Relaxed structures from a DFT study of Cr(CO)6 adsorbed on Si(100)-(2×1), with one Cl on each dimer atom

They can include metastable forms and reference structures, such as a clean host or a free molecule. Learned potentials proposed many of the starting structures, and made any amorphous part.

A slab (C6Cl8CrH16O6Si56), relaxed in r2SCAN+rVV10 with the first 32 atoms held:
93
Lattice="10.8715 0 0 0 10.8715 0 0 0 32" pbc="T T F"
H 0.805 0.805 5.004
H 6.24 0.804 5
H 1.913 1.913 5.004
H 7.35 1.914 5
H 3.523 3.523 5.004
H 8.958 3.522 5
H 4.63 4.63 5.004
H 10.068 4.632 5
H 0.804 6.24 5
H 6.241 6.241 5.004
H 7.348 7.348 5.004
H 1.914 7.35 5
H 3.522 8.958 5
H 8.959 8.959 5.004
H 4.632 10.068 5
H 10.066 10.066 5.004
Si 0 0 5.927
Si 5.436 0 5.927
Si 2.718 2.718 5.927
Si 8.154 2.718 5.927
Si 0 5.436 5.927
Si 5.436 5.436 5.927
Si 2.718 8.154 5.927
Si 8.154 8.154 5.927
Si 4.077 1.359 7.286
Si 9.513 1.359 7.286
Si 1.359 4.077 7.286
Si 6.795 4.077 7.286
Si 4.077 6.795 7.286
Si 9.513 6.795 7.286
Si 1.359 9.513 7.286
Si 6.795 9.513 7.286
Si 8.132 0.022 8.642
Si 5.457 2.697 8.642
Si 10.85 2.74 8.643
Si 8.176 5.414 8.642
Si 2.696 5.458 8.643
Si 0.022 8.132 8.642
Si 5.414 8.175 8.643
Si 2.74 10.85 8.643
Si 1.36 1.359 9.923
Si 4.077 4.077 9.922
Si 6.795 6.794 9.923
Si 9.513 9.513 9.921
Si 6.795 1.36 10.076
Si 9.513 4.078 10.077
Si 1.359 6.795 10.077
Si 4.076 9.513 10.077
Si 0.001 -0.001 11.243
Si 2.719 2.719 11.245
Si 5.436 5.435 11.245
Si 8.155 8.153 11.243
Si 5.434 0.002 11.472
Si 8.152 2.72 11.472
Si 0.001 5.437 11.475
Si 2.717 8.153 11.475
Si 9.58 1.297 12.719
Si 4.011 1.425 12.727
Si 1.425 4.012 12.726
Si 6.73 4.143 12.727
Si 4.142 6.729 12.726
Si 9.448 6.862 12.726
Si 6.857 9.446 12.719
Si 1.292 9.578 12.726
Si 2.214 0.503 13.938
Si 0.504 2.214 13.936
Si 4.933 3.221 13.941
Si 3.221 4.933 13.94
Si 7.651 5.94 13.938
Si 5.941 7.65 13.936
Si 10.366 8.66 13.941
Si 8.655 10.371 13.924
Cl 2.712 0.008 15.871
Cl 8.142 0.012 15.856
Cl 0.001 2.707 15.87
Cl 5.429 2.725 15.88
Cl 2.722 5.432 15.874
Cl 8.146 5.441 15.871
Cl 5.447 8.152 15.87
Cl 10.845 8.18 15.883
O 8.351 2.886 18.03
O 5.266 10.671 18.029
C 6.086 0.153 18.742
C 7.998 2.066 18.742
O 9.416 9.608 18.859
C 8.66 10.364 19.257
Cr 7.413 0.739 19.961
C 6.174 1.977 20.683
O 5.427 2.724 21.116
C 8.719 1.325 21.202
C 6.827 10.304 21.202
O 9.506 1.679 21.95
O 6.473 9.517 21.95
